Relaxed point defects in InSeSb (P-3m1)

Each is one defect in a periodic cell, named by the atoms that it adds and removes. Nearby atoms may have rearranged, and its site needn't be the most stable one. Unless it was free, the lattice is the bulk crystal's, which may come from another functional.

One Se vacancy (In24Sb24Se23), relaxed in r2SCAN+rVV10:
71
Lattice="0 0 13.2586 12.1774 7.0306 0 -12.1774 7.0306 0" pbc="T T T"
In -6.029 3.495 1.428
In 6.029 3.495 1.428
In -8.12 7.032 1.406
In -4.012 6.989 1.428
In 0 7.028 1.406
In 4.012 6.989 1.428
In 8.12 7.032 1.406
In -2.017 10.607 1.428
In 2.017 10.607 1.428
In 0 0.382 1.452
In -1.699 3.324 1.452
In 1.699 3.324 1.452
Se -3.929 2.346 2.635
Se 3.929 2.346 2.635
Se -1.966 5.745 2.635
Se 1.966 5.745 2.635
Se -10.215 5.971 2.635
Se 10.215 5.971 2.635
Se -6.081 5.854 2.658
Se 6.081 5.854 2.658
Se -4.059 9.374 2.65
Se 0 9.384 2.658
Se 4.059 9.374 2.65
Sb -1.986 1.197 5.821
Sb 1.986 1.197 5.821
Sb 0 4.637 5.821
Sb -8.129 4.694 5.764
Sb -4.058 4.686 5.786
Sb 4.058 4.686 5.786
Sb 8.129 4.694 5.764
Sb -6.1 8.208 5.764
Sb -2.029 8.19 5.764
Sb 2.029 8.19 5.764
Sb 6.1 8.208 5.764
Sb 0 11.719 5.786
Sb -10.146 5.857 7.411
Sb -6.098 5.864 7.394
Sb -2.03 5.861 7.411
Sb 2.03 5.861 7.411
Sb 6.098 5.864 7.394
Sb 10.146 5.857 7.411
Sb -8.116 9.374 7.411
Sb -4.059 9.374 7.384
Sb 0 9.364 7.394
Sb 4.059 9.374 7.384
Sb 8.116 9.374 7.411
Sb 0 2.344 7.517
Se -8.1 4.677 10.632
Se 0 4.711 10.596
Se 8.1 4.677 10.632
Se -10.127 8.191 10.596
Se -6.071 8.192 10.632
Se -2.029 8.223 10.632
Se 2.029 8.223 10.632
Se 6.071 8.192 10.632
Se 10.127 8.191 10.596
Se -4.03 4.67 10.678
Se 4.03 4.67 10.678
Se 0 11.752 10.678
In 0 0.06 11.894
In -1.978 3.485 11.894
In 1.978 3.485 11.894
In -8.11 7.026 11.874
In -4.04 7.031 11.895
In 0 7.04 11.874
In 4.04 7.031 11.895
In 8.11 7.026 11.874
In -6.098 10.529 11.895
In 6.098 10.529 11.895
In -2.04 10.562 11.895
In 2.04 10.562 11.895
